Relaxed structures from a DFT study of CF2 adsorbed on bare Ge(100), with buckled dimers (p(2×2))

They can include metastable forms and reference structures, such as a clean host or a free molecule. Learned potentials proposed many of the starting structures, and made any amorphous part.

A slab (CF2Ge56H16), relaxed in r2SCAN+rVV10 with the first 32 atoms held:
75
Lattice="11.3135 0 0 0 11.3135 0 0 0 27" pbc="T T F"
H 3.683 0.842 5.007
H 9.322 0.855 5
H 4.815 1.974 5.007
H 10.459 1.992 5
H 0.855 3.665 5
H 6.498 3.683 5.007
H 1.992 4.802 5
H 7.63 4.815 5.007
H 3.665 6.511 5
H 9.34 6.498 5.007
H 4.802 7.649 5
H 10.472 7.63 5.007
H 0.842 9.34 5.007
H 6.511 9.322 5
H 1.974 10.472 5.007
H 7.649 10.459 5
Ge 2.828 0 5.938
Ge 8.485 0 5.938
Ge 0 2.828 5.938
Ge 5.657 2.828 5.938
Ge 2.828 5.657 5.938
Ge 8.485 5.657 5.938
Ge 0 8.485 5.938
Ge 5.657 8.485 5.938
Ge 1.414 1.414 7.353
Ge 7.071 1.414 7.353
Ge 4.243 4.243 7.353
Ge 9.899 4.243 7.353
Ge 1.414 7.071 7.353
Ge 7.071 7.071 7.353
Ge 4.243 9.899 7.353
Ge 9.899 9.899 7.353
Ge 11.304 0.01 8.757
Ge 8.527 2.788 8.761
Ge 2.787 2.873 8.759
Ge 0.011 5.647 8.761
Ge 5.642 5.663 8.759
Ge 2.872 8.441 8.762
Ge 8.444 8.528 8.76
Ge 5.665 11.304 8.762
Ge 4.213 1.43 10.082
Ge 7.075 4.215 10.079
Ge 9.866 7.076 10.082
Ge 1.427 9.872 10.079
Ge 9.928 1.398 10.258
Ge 1.401 4.267 10.263
Ge 4.267 7.052 10.268
Ge 7.056 9.921 10.261
Ge 5.649 2.816 11.472
Ge 8.48 5.621 11.456
Ge 11.295 8.484 11.458
Ge 2.824 11.3 11.467
Ge 8.502 0 11.712
Ge 0.019 2.825 11.717
Ge 2.834 5.652 11.738
Ge 5.684 8.469 11.721
Ge 9.752 4.224 13.005
Ge 1.462 7.287 13.019
Ge 4.114 9.865 13.039
Ge 1.591 1.458 13.07
Ge 7.131 1.571 13.055
Ge 4.236 4.094 13.074
Ge 7.268 7.103 13.063
Ge 9.884 9.752 13.056
Ge 4.995 0.69 13.837
Ge 6.388 4.965 13.835
Ge 0.716 10.63 13.824
Ge 10.633 6.276 14.058
Ge 3.31 2.374 14.675
Ge 8.084 3.279 14.652
Ge 8.934 8.093 14.713
Ge 2.405 8.948 14.657
C 0.391 5.787 15.592
F 0.972 4.632 15.773
F 0.785 6.609 16.522

A slab (CF2Ge56H16), relaxed in r2SCAN+rVV10 with the first 32 atoms held:
75
Lattice="11.3135 0 0 0 11.3135 0 0 0 27" pbc="T T F"
H 3.683 0.842 5.007
H 9.322 0.855 5
H 4.815 1.974 5.007
H 10.459 1.992 5
H 0.855 3.665 5
H 6.498 3.683 5.007
H 1.992 4.802 5
H 7.63 4.815 5.007
H 3.665 6.511 5
H 9.34 6.498 5.007
H 4.802 7.649 5
H 10.472 7.63 5.007
H 0.842 9.34 5.007
H 6.511 9.322 5
H 1.974 10.472 5.007
H 7.649 10.459 5
Ge 2.828 0 5.938
Ge 8.485 0 5.938
Ge 0 2.828 5.938
Ge 5.657 2.828 5.938
Ge 2.828 5.657 5.938
Ge 8.485 5.657 5.938
Ge 0 8.485 5.938
Ge 5.657 8.485 5.938
Ge 1.414 1.414 7.353
Ge 7.071 1.414 7.353
Ge 4.243 4.243 7.353
Ge 9.899 4.243 7.353
Ge 1.414 7.071 7.353
Ge 7.071 7.071 7.353
Ge 4.243 9.899 7.353
Ge 9.899 9.899 7.353
Ge 11.304 0.009 8.768
Ge 8.524 2.79 8.765
Ge 2.787 2.869 8.755
Ge 0.012 5.648 8.755
Ge 5.642 5.672 8.761
Ge 2.872 8.441 8.765
Ge 8.444 8.527 8.755
Ge 5.666 11.301 8.755
Ge 4.231 1.438 10.07
Ge 7.083 4.231 10.088
Ge 9.876 7.083 10.07
Ge 1.439 9.876 10.092
Ge 9.914 1.399 10.268
Ge 1.396 4.262 10.253
Ge 4.264 7.05 10.276
Ge 7.052 9.917 10.253
Ge 2.835 0.014 11.467
Ge 5.642 2.843 11.461
Ge 8.471 5.672 11.462
Ge 11.301 8.48 11.466
Ge 8.474 -0.001 11.716
Ge 0.001 2.839 11.716
Ge 2.824 5.645 11.726
Ge 5.669 8.49 11.726
Ge 7.043 1.54 13.035
Ge 9.772 4.269 13.036
Ge 1.563 1.453 13.06
Ge 4.203 4.046 13.059
Ge 7.268 7.111 13.058
Ge 1.44 7.222 13.061
Ge 9.858 9.748 13.06
Ge 4.091 9.871 13.061
Ge 0.69 10.621 13.825
Ge 4.917 0.697 13.881
Ge 10.613 6.396 13.88
Ge 6.003 5.311 14.113
Ge 8.323 2.988 14.586
Ge 3.233 2.397 14.711
Ge 8.914 8.079 14.713
Ge 2.381 8.931 14.661
C 6.988 4.328 15.514
F 6.197 3.569 16.326
F 7.753 5.119 16.322
